Relaxed surfaces of HfAlNi14 (P4/mmm)

Miller indices refer to the conventional cell with roughly a = 5.0 Å, c = 7.1 Å. A slab's termination, or an adsorbate's site, needn't be the most stable one. Unless it was free, the lattice is the bulk crystal's, which may come from another functional.

A (101) slab with H added as an adsorbate (Al2HHf2Ni28, net moment 14.8 μB), relaxed in r2SCAN with the first 16 atoms held:
33
Lattice="5.0373 0 0 0 8.668 0 0 0 21.2171" pbc="T T F"
Hf 0 5.769 6.095
Ni 2.519 1.386 6.233
Ni 0 1.407 6.307
Ni 1.307 3.519 6.339
Ni 3.73 3.519 6.339
Ni 1.293 7.969 6.329
Ni 3.744 7.969 6.329
Ni 2.519 5.71 6.387
Ni 1.301 2.097 8.246
Ni 3.736 2.097 8.246
Ni 0 4.277 8.307
Ni 2.519 4.277 8.307
Al 0 8.611 8.307
Ni 2.519 8.611 8.307
Ni 1.301 6.457 8.368
Ni 3.736 6.457 8.368
Ni 1.289 0.598 10.326
Ni 3.748 0.598 10.326
Ni 2.519 2.833 10.335
Ni 1.3 5.034 10.32
Ni 3.737 5.034 10.32
Ni 0 7.143 10.339
Hf 0 2.803 10.433
Ni 2.519 7.164 10.378
Ni 2.519 1.347 12.305
Ni 2.519 5.719 12.309
Ni 1.281 7.859 12.313
Ni 3.757 7.859 12.313
Ni 0 1.292 12.448
Al 0 5.654 12.382
Ni 1.301 3.522 12.481
Ni 3.736 3.522 12.481
H 0 2.787 13.283

A (101) slab with H added as an adsorbate (Al2HHf2Ni28, net moment 14.9 μB), relaxed in r2SCAN with the first 16 atoms held:
33
Lattice="5.0373 0 0 0 8.668 0 0 0 21.2171" pbc="T T F"
Ni 0 1.302 6.315
Ni 1.303 3.518 6.29
Ni 3.735 3.518 6.29
Al 0 5.653 6.301
Ni 2.519 1.371 6.38
Ni 2.519 5.725 6.39
Ni 1.285 7.859 6.389
Ni 3.752 7.859 6.389
Ni 1.301 0.584 8.353
Ni 3.736 0.584 8.353
Hf 0 2.813 8.361
Ni 2.519 2.813 8.361
Ni 1.301 5.042 8.368
Ni 3.736 5.042 8.368
Ni 0 7.147 8.361
Ni 2.519 7.147 8.361
Ni 2.519 4.259 10.372
Ni 1.264 6.451 10.376
Ni 3.773 6.451 10.376
Al 0 8.611 10.379
Ni 2.519 8.581 10.392
Ni 1.298 2.063 10.451
Ni 3.74 2.063 10.451
Ni 0 4.322 10.46
Ni 2.519 5.68 12.31
Ni 0 1.431 12.399
Ni 1.314 3.51 12.366
Ni 3.723 3.51 12.366
Ni 1.293 7.973 12.391
Ni 3.744 7.973 12.391
Ni 2.519 1.396 12.472
Hf 0 5.757 12.654
H 0 7.83 13.43

A (101) slab with NH2 added as an adsorbate (Al2H2Hf2NNi28, net moment 15.2 μB), relaxed in r2SCAN with the first 16 atoms held:
35
Lattice="5.0373 0 0 0 8.668 0 0 0 21.2171" pbc="T T F"
Ni 0 1.302 6.315
Ni 1.303 3.518 6.29
Ni 3.735 3.518 6.29
Al 0 5.653 6.301
Ni 2.519 1.371 6.38
Ni 2.519 5.725 6.39
Ni 1.285 7.859 6.389
Ni 3.752 7.859 6.389
Ni 1.301 0.584 8.353
Ni 3.736 0.584 8.353
Hf 0 2.813 8.361
Ni 2.519 2.813 8.361
Ni 1.301 5.042 8.368
Ni 3.736 5.042 8.368
Ni 0 7.147 8.361
Ni 2.519 7.147 8.361
Al 0.008 8.601 10.349
Ni 1.299 2.065 10.443
Ni 3.736 2.054 10.437
Ni 2.506 4.275 10.4
Ni 1.28 6.42 10.412
Ni 3.776 6.429 10.405
Ni 2.516 8.571 10.352
Ni 5.031 4.33 10.459
Ni 3.727 3.453 12.316
Ni 1.272 7.971 12.345
Ni 3.76 8.008 12.31
Ni 0.001 1.393 12.383
Ni 1.279 3.49 12.352
Ni 2.504 1.374 12.455
Ni 2.511 5.714 12.472
Hf 5.019 5.76 12.765
N 3.469 5.704 14.267
H 3.241 4.877 14.809
H 3.209 6.516 14.818

A (101) slab with NH2 added as an adsorbate (Al2H2Hf2NNi28, net moment 15.5 μB), relaxed in r2SCAN with the first 16 atoms held:
35
Lattice="5.0373 0 0 0 8.668 0 0 0 21.2171" pbc="T T F"
Ni 0 1.302 6.315
Ni 1.303 3.518 6.29
Ni 3.735 3.518 6.29
Al 0 5.653 6.301
Ni 2.519 1.371 6.38
Ni 2.519 5.725 6.39
Ni 1.285 7.859 6.389
Ni 3.752 7.859 6.389
Ni 1.301 0.584 8.353
Ni 3.736 0.584 8.353
Hf 0 2.813 8.361
Ni 2.519 2.813 8.361
Ni 1.301 5.042 8.368
Ni 3.736 5.042 8.368
Ni 0 7.147 8.361
Ni 2.519 7.147 8.361
Ni 1.298 2.063 10.444
Ni 3.739 2.063 10.444
Ni 2.519 4.249 10.362
Ni 1.256 6.44 10.374
Ni 3.781 6.44 10.374
Al 0 8.613 10.363
Ni 2.518 8.573 10.362
Ni 0 4.339 10.476
Ni 1.311 3.49 12.348
Ni 3.726 3.49 12.348
Ni 2.518 5.665 12.279
Ni 1.286 7.932 12.343
Ni 3.751 7.933 12.342
Ni 0 1.375 12.383
Ni 2.518 1.351 12.449
Hf 0 5.734 13.023
N 0.015 5.698 15.038
H 0.844 5.681 15.619
H 4.243 5.719 15.645

A (101) slab with NH2 added as an adsorbate (Al2H2Hf2NNi28, net moment 15.1 μB), relaxed in r2SCAN with the first 16 atoms held:
35
Lattice="5.0373 0 0 0 8.668 0 0 0 21.2171" pbc="T T F"
Ni 0 1.302 6.315
Ni 1.303 3.518 6.29
Ni 3.735 3.518 6.29
Al 0 5.653 6.301
Ni 2.519 1.371 6.38
Ni 2.519 5.725 6.39
Ni 1.285 7.859 6.389
Ni 3.752 7.859 6.389
Ni 1.301 0.584 8.353
Ni 3.736 0.584 8.353
Hf 0 2.813 8.361
Ni 2.519 2.813 8.361
Ni 1.301 5.042 8.368
Ni 3.736 5.042 8.368
Ni 0 7.147 8.361
Ni 2.519 7.147 8.361
Ni 1.305 2.07 10.434
Ni 3.732 2.07 10.434
Ni 2.519 4.257 10.356
Ni 1.257 6.451 10.386
Ni 3.781 6.451 10.386
Al 0 8.625 10.358
Ni 2.519 8.587 10.43
Ni 0 4.321 10.452
Ni 2.519 5.665 12.276
Ni 0 1.465 12.374
Ni 1.323 3.507 12.361
Ni 3.715 3.507 12.361
Ni 1.271 7.993 12.37
Ni 3.767 7.993 12.37
Ni 2.519 1.4 12.469
Hf 0 5.724 12.759
N 0 7.348 14.142
H 0.81 7.745 14.619
H 4.227 7.745 14.619
